Relaxed crystal structures

Y3Zn4Te (R-3m), relaxed in r2SCAN:
{"group": "R-3m", "cell": {"a": 4.395, "c": 32.052}, "sites": [["Y", "3a", 0, 0, 0], ["Y", "6c", 0, 0, 0.1101], ["Zn", "6c", 0, 0, 0.384], ["Zn", "6c", 0, 0, 0.2806], ["Te", "3b", 0, 0, 0.5]]}

KY3Zn4Te2 (R-3m), relaxed in r2SCAN:
{"group": "R-3m", "cell": {"a": 4.448, "c": 45.862}, "sites": [["Y", "3a", 0, 0, 0], ["Y", "6c", 0, 0, 0.0775], ["Zn", "6c", 0, 0, 0.3683], ["Zn", "6c", 0, 0, 0.2989], ["Te", "6c", 0, 0, 0.2187], ["K", "3b", 0, 0, 0.5]]}

CsY3Zn4Te2 (R-3m), relaxed in r2SCAN:
{"group": "R-3m", "cell": {"a": 4.461, "c": 48.204}, "sites": [["Y", "3a", 0, 0, 0], ["Y", "6c", 0, 0, 0.0736], ["Zn", "6c", 0, 0, 0.3665], ["Zn", "6c", 0, 0, 0.3006], ["Te", "6c", 0, 0, 0.2246], ["Cs", "3b", 0, 0, 0.5]]}

CsY3Zn4Se2 (R-3m), relaxed in r2SCAN:
{"group": "R-3m", "cell": {"a": 4.373, "c": 45.981}, "sites": [["Y", "3a", 0, 0, 0], ["Y", "6c", 0, 0, 0.0783], ["Zn", "6c", 0, 0, 0.3689], ["Zn", "6c", 0, 0, 0.2985], ["Se", "6c", 0, 0, 0.2236], ["Cs", "3b", 0, 0, 0.5]]}

CsY3Zn4Te2 (P-6m2), relaxed in r2SCAN:
{"group": "P-6m2", "cell": {"a": 4.485, "c": 15.882}, "sites": [["Y", "1a", 0, 0, 0], ["Y", "2g", 0, 0, 0.2203], ["Zn", "2h", "1/3", "2/3", 0.1046], ["Zn", "2i", "2/3", "1/3", 0.0964], ["Te", "2h", "1/3", "2/3", 0.3251], ["Cs", "1f", "2/3", "1/3", 0.5]]}

BaY3Zn4Se2 (R-3m), relaxed in r2SCAN:
{"group": "R-3m", "cell": {"a": 4.375, "c": 43.076}, "sites": [["Y", "3a", 0, 0, 0], ["Y", "6c", 0, 0, 0.0824], ["Zn", "6c", 0, 0, 0.3723], ["Zn", "6c", 0, 0, 0.2964], ["Se", "6c", 0, 0, 0.2147], ["Ba", "3b", 0, 0, 0.5]]}

CsY3Zn4Te2 (P-3m1), relaxed in r2SCAN:
{"group": "P-3m1", "cell": {"a": 4.464, "c": 31.986}, "sites": [["Y", "1a", 0, 0, 0], ["Y", "2c", 0, 0, 0.1091], ["Y", "2c", 0, 0, 0.2198], ["Y", "1b", 0, 0, 0.5], ["Zn", "2d", "1/3", "2/3", 0.0567], ["Zn", "2d", "2/3", "1/3", 0.0589], ["Zn", "2d", "1/3", "2/3", 0.1605], ["Zn", "2d", "2/3", "1/3", 0.159], ["Te", "2d", "1/3", "2/3", 0.2724], ["Cs", "2d", "2/3", "1/3", 0.3594], ["Te", "2d", "1/3", "2/3", 0.4461]]}

CsY3Zn4Te2 (P63/mmc), relaxed in r2SCAN:
{"group": "P6_3/mmc", "cell": {"a": 4.485, "c": 31.771}, "sites": [["Cs", "2a", 0, 0, 0], ["Y", "2c", "1/3", "2/3", 0.25], ["Y", "4f", "1/3", "2/3", 0.1399], ["Te", "4f", "2/3", "1/3", 0.0876], ["Zn", "4f", "2/3", "1/3", 0.1976], ["Zn", "4e", 0, 0, 0.2018]]}

KY3Zn4Te2 (R3m), relaxed in r2SCAN:
{"group": "R3m", "cell": {"a": 4.439, "c": 46.322}, "sites": [["Y", "3a", 0, 0, 0], ["Y", "3a", 0, 0, 0.0768], ["Y", "3a", 0, 0, 0.9232], ["Zn", "3a", 0, 0, 0.3675], ["Zn", "3a", 0, 0, 0.6324], ["Zn", "3a", 0, 0, 0.7014], ["Zn", "3a", 0, 0, 0.2987], ["Te", "3a", 0, 0, 0.4471], ["Te", "3a", 0, 0, 0.5527], ["K", "3a", 0, 0, 0.8322]]}

CsY3Zn4Te2 (R3m), relaxed in r2SCAN:
{"group": "R3m", "cell": {"a": 4.456, "c": 48.41}, "sites": [["Y", "3a", 0, 0, 0], ["Y", "3a", 0, 0, 0.0733], ["Y", "3a", 0, 0, 0.9266], ["Zn", "3a", 0, 0, 0.3659], ["Zn", "3a", 0, 0, 0.6341], ["Zn", "3a", 0, 0, 0.6998], ["Zn", "3a", 0, 0, 0.3003], ["Te", "3a", 0, 0, 0.4418], ["Te", "3a", 0, 0, 0.558], ["Cs", "3a", 0, 0, 0.8324]]}

RbY3Zn4Te2 (R3m), relaxed in r2SCAN:
{"group": "R3m", "cell": {"a": 4.449, "c": 47.246}, "sites": [["Y", "3a", 0, 0, 0], ["Y", "3a", 0, 0, 0.0752], ["Y", "3a", 0, 0, 0.9248], ["Zn", "3a", 0, 0, 0.3668], ["Zn", "3a", 0, 0, 0.6332], ["Zn", "3a", 0, 0, 0.7007], ["Zn", "3a", 0, 0, 0.2994], ["Te", "3a", 0, 0, 0.4446], ["Te", "3a", 0, 0, 0.5551], ["Rb", "3a", 0, 0, 0.8323]]}
